Relaxed structures from a DFT study of a (001) superlattice of rutile TiO2 and HfO2; 5 and 1 cation planes in turn, stress-free

They can include metastable forms, forms that only their symmetry keeps from distorting, and reference structures, such as a clean host or a free molecule. Many lattices were held, and may come from another functional. Learned potentials proposed many of the starting structures, and made any amorphous part.

A crystal, started in the rutile structure (HfTi5O12), relaxed in PBEsol with the lattice free:
{"group": "C2/m", "cell": {"a": 6.595, "b": 6.524, "c": 8.971, "beta": 90.03}, "sites": [["Hf", "2b", 0, 0.5, 0], ["O", "4h", 0, 0.3049, 0.5], ["O", "4i", 0.1871, 0, 0.001], ["O", "4i", 0.194, 0, 0.6637], ["O", "4i", 0.1942, 0, 0.3366], ["O", "8j", 0.0008, 0.3, 0.1784], ["Ti", "2c", 0, 0, 0.5], ["Ti", "4i", 0.0171, 0.5, 0.3384], ["Ti", "4i", 0.0183, 0, 0.1716]]}

A crystal, started in the rutile structure (HfTi5O12), relaxed in r2SCAN+rVV10 with the lattice free:
{"group": "C2/m", "cell": {"a": 6.573, "b": 6.516, "c": 8.999, "beta": 90.03}, "sites": [["Hf", "2b", 0, 0.5, 0], ["O", "4h", 0, 0.3048, 0.5], ["O", "4i", 0.187, 0, 0.001], ["O", "4i", 0.1947, 0, 0.6638], ["O", "4i", 0.1948, 0, 0.3363], ["O", "8j", 0.0006, 0.2999, 0.178], ["Ti", "2c", 0, 0, 0.5], ["Ti", "4i", 0.0132, 0.5, 0.3382], ["Ti", "4i", 0.0147, 0, 0.1715]]}

A crystal, started in the rutile structure (HfTi5O12), relaxed in LDA with the lattice free:
{"group": "C2/m", "cell": {"a": 6.518, "b": 6.476, "c": 8.907, "beta": 90.02}, "sites": [["Hf", "2b", 0, 0.5, 0], ["O", "4h", 0, 0.3042, 0.5], ["O", "4i", 0.1867, 0, 0.0002], ["O", "4i", 0.1948, 0, 0.6641], ["O", "4i", 0.1957, 0, 0.3365], ["O", "8j", 0.0003, 0.2994, 0.1785], ["Ti", "2c", 0, 0, 0.5], ["Ti", "4i", 0.0096, 0.5, 0.3385], ["Ti", "4i", 0.0113, 0, 0.1716]]}
